Relaxed crystal structures

VBO4 (P21/c), relaxed in r2SCAN:
{"group": "P2_1/n", "cell": {"a": 4.791, "b": 8.392, "c": 7.962, "beta": 93.26}, "sites": [["V", "4e", 0.3761, 0.3687, 0.286], ["B", "4e", 0.8858, 0.1923, 0.1647], ["O", "4e", 0.0799, 0.3255, 0.1627], ["O", "4e", 0.8047, 0.1433, -0.008], ["O", "4e", 0.634, 0.2374, 0.2473], ["O", "4e", 0.0186, 0.0581, 0.257]]}

VBO4 (P21), relaxed in r2SCAN:
{"group": "P2_1", "cell": {"a": 4.846, "b": 7.113, "c": 4.862, "beta": 89.98}, "sites": [["V", "2a", 0.2288, 0.25, 0.7766], ["B", "2a", 0.2721, 0.0007, 0.2748], ["O", "2a", 0.1613, 0.1348, 0.0784], ["O", "2a", 0.5218, 0.9147, 0.165], ["O", "2a", 0.0661, 0.8556, 0.3325], ["O", "2a", 0.3396, 0.0968, 0.5336]]}

VBO4 (C2/c), relaxed in r2SCAN:
{"group": "I2/c", "cell": {"a": 7.701, "b": 12.599, "c": 14.056, "beta": 117.81}, "sites": [["B", "8f", 0.016, 0.172, 0.1087], ["V", "8f", 0.014, 0.1703, 0.6118], ["V", "8f", 0.682, 0.1165, 0.1655], ["B", "8f", 0.6755, 0.1135, 0.6675], ["O", "8f", 0.0024, 0.132, 0.009], ["O", "8f", 0.5854, 0.9907, 0.1383], ["O", "8f", 0.8528, 0.129, 0.1232], ["O", "8f", 0.8204, 0.1268, 0.6281], ["O", "8f", 0.0039, 0.2881, 0.1074], ["O", "8f", 0.0231, 0.3053, 0.6187], ["O", "8f", 0.2013, 0.1365, 0.1989], ["O", "8f", 0.2279, 0.1255, 0.7146]]}

VBO4 (P21/c), relaxed in r2SCAN:
{"group": "P2_1/n", "cell": {"a": 4.981, "b": 8.792, "c": 7.975, "beta": 93.84}, "sites": [["V", "4e", 0.2579, 0.1197, 0.1707], ["B", "4e", 0.7183, 0.1939, 0.9687], ["O", "4e", 0.9397, 0.1503, 0.089], ["O", "4e", 0.7883, 0.3296, 0.8789], ["O", "4e", 0.4791, 0.2212, 0.0601], ["O", "4e", 0.6645, 0.0682, 0.8469]]}

BeMoO4 (P3121), relaxed in r2SCAN:
{"group": "P3_121", "cell": {"a": 5.13, "c": 11.272}, "sites": [["Mo", "3a", 0.4609, 0, "1/3"], ["Be", "3b", 0.463, 0, "5/6"], ["O", "6c", 0.4109, 0.2874, 0.3944], ["O", "6c", 0.4156, 0.2662, 0.8863]]}

VBO4 (P21/c), relaxed in r2SCAN:
{"group": "P2_1/a", "cell": {"a": 9.506, "b": 9.12, "c": 8.304, "beta": 89.88}, "sites": [["B", "4e", 0.303, 0.3905, 0.0615], ["V", "4e", 0.0772, 0.195, 0.9324], ["V", "4e", 0.3035, 0.3957, 0.4337], ["B", "4e", 0.0809, 0.1974, 0.5609], ["O", "4e", 0.1591, 0.0392, 0.9933], ["O", "4e", 0.1789, 0.3439, 0.9728], ["O", "4e", 0.4197, 0.2905, 0.0333], ["O", "4e", 0.1623, 0.0701, 0.5031], ["O", "4e", 0.1625, 0.3299, 0.5401], ["O", "4e", 0.4495, 0.2924, 0.4707], ["O", "4e", 0.2692, 0.394, 0.2333], ["O", "4e", 1.0463, 0.1771, 0.7319]]}
